Relaxed crystal structures

SnGeO4 (I41/amd), relaxed in r2SCAN+rVV10:
{"group": "I4_1/amd", "origin": 2, "cell": {"a": 6.535, "c": 6.36}, "sites": [["Sn", "4a", 0, 0.75, 0.125], ["Ge", "4b", 0, 0.25, 0.375], ["O", "16h", 0, 0.0605, 0.1817]]}

SnGeO4 (Cmmm), relaxed in r2SCAN+rVV10:
{"group": "Cmmm", "cell": {"a": 6.491, "b": 6.482, "c": 39.562}, "sites": [["Sn", "2a", 0, 0, 0], ["Sn", "4l", 0, 0.5, 0.0415], ["Sn", "4k", 0, 0, 0.083], ["Sn", "4l", 0, 0.5, 0.1247], ["Sn", "4k", 0, 0, 0.1659], ["Sn", "4l", 0, 0.5, 0.2079], ["Sn", "4k", 0, 0, 0.2485], ["Ge", "4l", 0, 0.5, 0.287], ["Ge", "4k", 0, 0, 0.323], ["Ge", "4l", 0, 0.5, 0.3581], ["Ge", "4k", 0, 0, 0.3938], ["Ge", "4l", 0, 0.5, 0.4291], ["Ge", "4k", 0, 0, 0.4646], ["Ge", "2c", 0.5, 0, 0.5], ["O", "4g", 0.307, 0, 0], ["O", "8n", 0, 0.193, 0.0415], ["O", "8o", 0.307, 0, 0.0831], ["O", "8n", 0, 0.1931, 0.1245], ["O", "8o", 0.3071, 0, 0.1662], ["O", "8n", 0, 0.1925, 0.2073], ["O", "8o", 0.3131, 0, 0.2501], ["O", "8n", 0, 0.199, 0.2883], ["O", "8o", 0.3086, 0, 0.3226], ["O", "8n", 0, 0.1902, 0.3584], ["O", "8o", 0.3101, 0, 0.3936], ["O", "8n", 0, 0.1901, 0.4292], ["O", "8o", 0.3101, 0, 0.4645], ["O", "4j", 0, 0.1901, 0.5]]}

SnGeO4 (Pbcn), relaxed in r2SCAN+rVV10:
{"group": "Pbcn", "cell": {"a": 4.526, "b": 5.504, "c": 10.081}, "sites": [["Sn", "4c", 0, 0.3122, 0.25], ["Ge", "4a", 0, 0, 0], ["O", "8d", 0.2875, 0.5285, 0.1567], ["O", "8d", 0.2631, 0.2447, 0.9223]]}

SnGeO4 (Cmcm), relaxed in r2SCAN+rVV10:
{"group": "Cmcm", "cell": {"a": 5.648, "b": 7.847, "c": 6.593}, "sites": [["Sn", "4a", 0, 0, 0], ["Ge", "4c", 0, 0.3583, 0.25], ["O", "8f", 0, 0.2518, 0.0214], ["O", "8g", 0.263, 0.4855, 0.25]]}

SnGeO4 (I41/a), relaxed in r2SCAN+rVV10:
{"group": "I4_1/a", "origin": 2, "cell": {"a": 9.124, "c": 6.088}, "sites": [["Sn", "8c", 0, 0, 0], ["Ge", "8d", 0, 0, 0.5], ["O", "16f", 0.1497, 0.1635, 0.9823], ["O", "16f", 0.1551, 0.1446, 0.5165]]}

SnGeO4 (P2/c), relaxed in r2SCAN+rVV10:
{"group": "P2/c", "cell": {"a": 4.522, "b": 5.515, "c": 10.078, "beta": 88.32}, "sites": [["Ge", "2a", 0, 0, 0], ["Ge", "2e", 0, 0.2999, 0.25], ["Sn", "2b", 0.5, 0.5, 0], ["Sn", "2f", 0.5, 0.8228, 0.25], ["O", "4g", 0.2568, 0.5283, 0.1741], ["O", "4g", 0.2133, 0.0421, 0.1598], ["O", "4g", 0.2664, 0.2218, 0.9213], ["O", "4g", 0.211, 0.7426, 0.9125]]}

SnGeO4 (Pbcn), relaxed in r2SCAN+rVV10:
{"group": "Pbcn", "cell": {"a": 4.522, "b": 11.526, "c": 4.827}, "sites": [["Sn", "4c", 0, 0.1709, 0.25], ["Ge", "4c", 0, 0.4333, 0.25], ["O", "8d", 0.2254, 0.3152, 0.0935], ["O", "8d", 0.2293, 0.45, 0.5704]]}
